Relaxed structures: Cmcm ZrGe2(021) on P63/mmc Ti(0001)

2 cells of ZrGe2(021) on 9 of Ti(0001), with [100] along [5-4-10]; the film is strained by +3.6% and +0.3% in the plane and −0.9% along its normal. The learned potential PET-MAD placed the film on the substrate, for up to three pairs of terminations. DFT then relaxed up to 6 Å on each side of the interface, with the rest of the substrate held and the rest of the film rigid, and the same atoms of each slab alone.

The interface (32 Ge, 45 Ti and 16 Zr atoms), relaxed in r2SCAN+rVV10:
93
Lattice="-1.465 7.6124 0 -8.79 0 0 0 0 38.4" pbc="T T F"
Ti -7.334 0.847 7.621
Ti -4.404 0.847 7.621
Ti -1.474 0.847 7.621
Ti -8.799 3.385 7.621
Ti -5.869 3.385 7.621
Ti -2.939 3.385 7.621
Ti -7.334 5.922 7.621
Ti -4.404 5.922 7.621
Ti -1.474 5.922 7.621
Ti -8.79 1.69 9.792
Ti -5.86 1.69 9.792
Ti -2.93 1.69 9.792
Ti -7.325 4.228 9.792
Ti -4.395 4.228 9.792
Ti -1.465 4.228 9.792
Ti -8.79 6.765 9.792
Ti -5.86 6.765 9.792
Ti -2.93 6.765 9.792
Ti -7.325 0.846 12.151
Ti -4.395 0.846 12.151
Ti -1.465 0.846 12.151
Ti -8.79 3.383 12.151
Ti -5.86 3.383 12.151
Ti -2.93 3.383 12.151
Ti -7.325 5.921 12.151
Ti -4.395 5.921 12.151
Ti -1.465 5.921 12.151
Ti -1.48 4.255 14.334
Ti -5.907 1.7 14.447
Ti -2.888 1.688 14.39
Ti -7.28 4.247 14.428
Ti -5.818 6.744 14.423
Ti -8.72 6.671 14.498
Ti -2.998 6.836 14.465
Ti -8.816 1.659 14.575
Ti -4.43 4.233 14.588
Ti -4.406 0.911 16.601
Ti -2.782 3.275 16.556
Ti -8.81 3.692 16.635
Ti -1.653 5.867 16.581
Ti -7.352 0.584 16.73
Ti -6.037 3.205 16.828
Ti -6.878 5.947 16.785
Ti -1.551 0.845 16.864
Ti -4.166 5.394 17.358
Ge -8.118 2.177 18.505
Ge -8.761 6.022 18.457
Ge -4.293 2.96 18.695
Ge -5.185 7.152 18.758
Zr -1.584 3.763 19.46
Zr -2.196 7.449 19.556
Zr -5.955 0.773 19.728
Zr -6.658 4.544 19.678
Ge -3.914 5.219 20.329
Ge -3.115 1.414 20.432
Ge -8.552 2.124 20.911
Ge -9.212 5.9 20.886
Ge -6.144 2.706 21.706
Ge -6.832 6.506 21.681
Ge -2.709 3.477 22.101
Ge -3.445 7.23 22.107
Zr -7.98 0.245 22.836
Zr -8.717 4.056 22.839
Zr -5.021 4.926 23.049
Zr -4.285 1.124 23.061
Ge -1.511 1.726 23.773
Ge -2.243 5.532 23.773
Ge -6.858 2.476 24.163
Ge -7.591 6.282 24.163
Ge -4.492 3.069 25.069
Ge -5.224 6.875 25.069
Ge -0.32 0.01 25.458
Ge -1.052 3.816 25.458
Zr -6.361 0.615 26.136
Zr -7.093 4.421 26.136
Zr -2.636 1.482 26.366
Zr -3.368 5.288 26.366
Ge -8.657 2.086 27.104
Ge -9.389 5.892 27.104
Ge -5.329 2.832 27.567
Ge -6.062 6.638 27.567
Ge -2.939 3.406 28.372
Ge -3.672 7.212 28.372
Ge -7.399 0.362 28.958
Ge -8.131 4.168 28.958
Zr -4.593 1.031 29.512
Zr -5.325 4.837 29.512
Zr -0.991 1.845 29.681
Zr -1.724 5.651 29.681
Ge -7.047 2.392 30.496
Ge -7.779 6.199 30.496
Ge -3.156 3.357 30.825
Ge -3.889 7.163 30.825

The strained slab of Cmcm ZrGe2(021) alone (32 Ge and 16 Zr atoms), relaxed in r2SCAN+rVV10:
48
Lattice="-1.465 7.6124 0 -8.79 0 0 0 0 25.6" pbc="T T F"
Ge -8.198 2.165 6.618
Ge -8.931 5.971 6.618
Ge -4.302 3.139 6.851
Ge -5.035 6.945 6.851
Zr -1.55 3.705 7.709
Zr -2.282 7.511 7.709
Zr -6.051 0.689 7.916
Zr -6.784 4.495 7.916
Ge -3.219 1.374 8.416
Ge -3.951 5.18 8.416
Ge -8.412 2.139 9.047
Ge -9.145 5.945 9.047
Ge -6.045 2.69 9.846
Ge -6.778 6.496 9.846
Ge -2.698 3.44 10.3
Ge -3.43 7.246 10.3
Zr -7.987 0.243 11.025
Zr -8.719 4.049 11.025
Zr -4.265 1.107 11.272
Zr -4.998 4.913 11.272
Ge -1.509 1.714 11.96
Ge -2.242 5.52 11.96
Ge -6.857 2.463 12.349
Ge -7.589 6.27 12.349
Ge -4.49 3.056 13.255
Ge -5.223 6.862 13.255
Ge -1.05 3.804 13.644
Ge -1.783 7.61 13.644
Zr -6.359 0.602 14.322
Zr -7.092 4.409 14.322
Zr -2.634 1.47 14.552
Zr -3.367 5.276 14.552
Ge -8.655 2.073 15.29
Ge -9.388 5.88 15.29
Ge -5.328 2.819 15.754
Ge -6.06 6.625 15.754
Ge -2.938 3.393 16.558
Ge -3.67 7.199 16.558
Ge -7.397 0.35 17.144
Ge -8.13 4.156 17.144
Zr -4.591 1.019 17.698
Zr -5.324 4.825 17.698
Zr -0.99 1.832 17.868
Zr -1.722 5.638 17.868
Ge -7.045 2.38 18.682
Ge -7.778 6.186 18.682
Ge -3.155 3.344 19.011
Ge -3.887 7.151 19.011
